Relaxed structures: Sb(0001) on BeO(10−10) (wurtzite structure)

The metal film is strained to fit the substrate, and the learned potential PET-MAD placed it. DFT then relaxed the substrate's upper half and the film's two nearest planes, with the rest of the film rigid.

The strained film alone (36 Sb atoms), relaxed in r2SCAN+rVV10:
36
Lattice="0 4.3624 0 -21.4934 0 0 0 0 31.2531" pbc="T T F"
Sb -14.436 0.634 16.399
Sb -7.246 0.637 16.406
Sb -0.096 0.651 16.425
Sb -18.013 2.768 16.387
Sb -10.843 2.752 16.365
Sb -3.677 2.771 16.391
Sb -16.855 0.598 17.942
Sb -9.686 0.584 17.919
Sb -2.526 0.601 17.948
Sb -13.258 2.803 17.936
Sb -20.42 2.818 17.965
Sb -6.09 2.806 17.959
Sb -19.341 0.605 20.365
Sb -12.176 0.605 20.365
Sb -5.012 0.605 20.365
Sb -15.759 2.787 20.365
Sb -8.594 2.787 20.365
Sb -1.43 2.787 20.365
Sb -14.565 0.605 21.875
Sb -7.4 0.605 21.875
Sb -0.236 0.605 21.875
Sb -18.147 2.787 21.875
Sb -10.982 2.787 21.875
Sb -3.818 2.787 21.875
Sb -16.953 0.605 24.146
Sb -9.788 0.605 24.146
Sb -2.624 0.605 24.146
Sb -20.535 2.787 24.146
Sb -13.37 2.787 24.146
Sb -6.206 2.787 24.146
Sb -19.341 0.605 25.657
Sb -12.176 0.605 25.657
Sb -5.012 0.605 25.657
Sb -15.759 2.787 25.657
Sb -8.594 2.787 25.657
Sb -1.43 2.787 25.657

The substrate's slab alone (64 Be and 64 O atoms), relaxed in r2SCAN+rVV10:
128
Lattice="0 4.3624 0 -21.4934 0 0 0 0 31.2531" pbc="T T F"
O -18.808 2.053 5.5
O -16.121 2.053 5.5
O -13.434 2.053 5.5
O -10.748 2.053 5.5
O -8.061 2.053 5.5
O -5.374 2.053 5.5
O -2.688 2.053 5.5
O -0.001 2.053 5.5
Be -18.807 3.52 5.75
Be -16.121 3.52 5.75
Be -13.434 3.52 5.75
Be -10.747 3.52 5.75
Be -8.06 3.52 5.75
Be -5.374 3.52 5.75
Be -2.687 3.52 5.75
Be 0 3.52 5.75
Be -20.151 1.495 6.079
Be -17.464 1.495 6.079
Be -14.778 1.495 6.079
Be -12.091 1.495 6.079
Be -9.404 1.495 6.079
Be -6.717 1.495 6.079
Be -4.031 1.495 6.079
Be -1.344 1.495 6.079
O -20.151 4.211 6.15
O -17.464 4.211 6.15
O -14.778 4.211 6.15
O -12.091 4.211 6.15
O -9.404 4.211 6.15
O -6.718 4.211 6.15
O -4.031 4.211 6.15
O -1.344 4.211 6.15
Be -20.151 0.046 7.84
Be -17.464 0.046 7.84
Be -14.777 0.046 7.84
Be -12.091 0.046 7.84
Be -9.404 0.046 7.84
Be -6.717 0.046 7.84
Be -4.03 0.046 7.84
Be -1.344 0.046 7.84
O -20.15 1.653 7.819
O -17.464 1.653 7.819
O -14.777 1.653 7.819
O -12.09 1.653 7.819
O -9.403 1.653 7.819
O -6.717 1.653 7.819
O -4.03 1.653 7.819
O -1.343 1.653 7.819
Be -18.807 2.186 8.544
Be -16.12 2.186 8.544
Be -13.434 2.186 8.544
Be -10.747 2.186 8.544
Be -8.06 2.186 8.544
Be -5.373 2.186 8.544
Be -2.687 2.186 8.544
Be 0 2.186 8.544
O -18.807 3.834 8.544
O -16.12 3.834 8.544
O -13.434 3.834 8.544
O -10.747 3.834 8.544
O -8.06 3.834 8.544
O -5.373 3.834 8.544
O -2.687 3.834 8.544
O 0 3.834 8.544
Be -18.809 0.004 10.136
Be -16.123 0.004 10.136
Be -13.436 0.004 10.136
Be -10.749 0.004 10.136
Be -8.063 0.004 10.136
Be -5.376 0.004 10.136
Be -2.689 0.004 10.136
Be -0.003 0.004 10.136
O -18.809 1.651 10.136
O -16.123 1.651 10.136
O -13.436 1.651 10.136
O -10.749 1.651 10.136
O -8.063 1.651 10.136
O -5.376 1.651 10.136
O -2.689 1.651 10.136
O -0.003 1.651 10.136
Be -20.153 2.225 10.828
Be -17.466 2.225 10.828
Be -14.78 2.225 10.828
Be -12.093 2.225 10.828
Be -9.406 2.225 10.828
Be -6.72 2.225 10.828
Be -4.033 2.225 10.828
Be -1.346 2.225 10.828
O -20.153 3.831 10.845
O -17.466 3.831 10.845
O -14.78 3.831 10.845
O -12.093 3.831 10.845
O -9.406 3.831 10.845
O -6.719 3.831 10.845
O -4.033 3.831 10.845
O -1.346 3.831 10.845
O -20.154 2.026 12.523
O -17.467 2.026 12.523
O -14.78 2.026 12.523
O -12.094 2.026 12.523
O -9.407 2.026 12.523
O -6.72 2.026 12.523
O -4.034 2.026 12.523
O -1.347 2.026 12.523
Be -20.154 3.671 12.6
Be -17.467 3.671 12.6
Be -14.781 3.671 12.6
Be -12.094 3.671 12.6
Be -9.407 3.671 12.6
Be -6.721 3.671 12.6
Be -4.034 3.671 12.6
Be -1.347 3.671 12.6
Be -18.811 1.335 12.916
Be -16.124 1.335 12.916
Be -13.437 1.335 12.916
Be -10.751 1.335 12.916
Be -8.064 1.335 12.916
Be -5.377 1.335 12.916
Be -2.691 1.335 12.916
Be -0.004 1.335 12.916
O -18.811 4.232 13.166
O -16.124 4.232 13.166
O -13.437 4.232 13.166
O -10.751 4.232 13.166
O -8.064 4.232 13.166
O -5.377 4.232 13.166
O -2.691 4.232 13.166
O -0.004 4.232 13.166

The strained film alone (36 Sb atoms), relaxed in r2SCAN+rVV10:
36
Lattice="0 4.3624 0 -21.4934 0 0 0 0 31.2531" pbc="T T F"
Sb -14.357 0.467 15.208
Sb -7.192 0.466 15.208
Sb -0.028 0.466 15.208
Sb -17.939 2.648 15.208
Sb -10.775 2.648 15.208
Sb -3.61 2.648 15.208
Sb -16.779 0.467 16.75
Sb -9.614 0.467 16.75
Sb -2.45 0.467 16.75
Sb -20.361 2.648 16.75
Sb -13.197 2.648 16.75
Sb -6.032 2.648 16.75
Sb -19.262 0.465 19.137
Sb -12.097 0.465 19.137
Sb -4.933 0.465 19.137
Sb -15.679 2.646 19.137
Sb -8.515 2.646 19.137
Sb -1.35 2.646 19.137
Sb -14.485 0.465 20.648
Sb -7.321 0.465 20.648
Sb -0.156 0.465 20.648
Sb -18.068 2.646 20.648
Sb -10.903 2.646 20.648
Sb -3.739 2.646 20.648
Sb -16.873 0.465 22.919
Sb -9.709 0.465 22.919
Sb -2.545 0.465 22.919
Sb -20.456 2.646 22.919
Sb -13.291 2.646 22.919
Sb -6.127 2.646 22.919
Sb -19.262 0.465 24.429
Sb -12.097 0.465 24.429
Sb -4.933 0.465 24.429
Sb -15.679 2.646 24.429
Sb -8.515 2.646 24.429
Sb -1.35 2.646 24.429
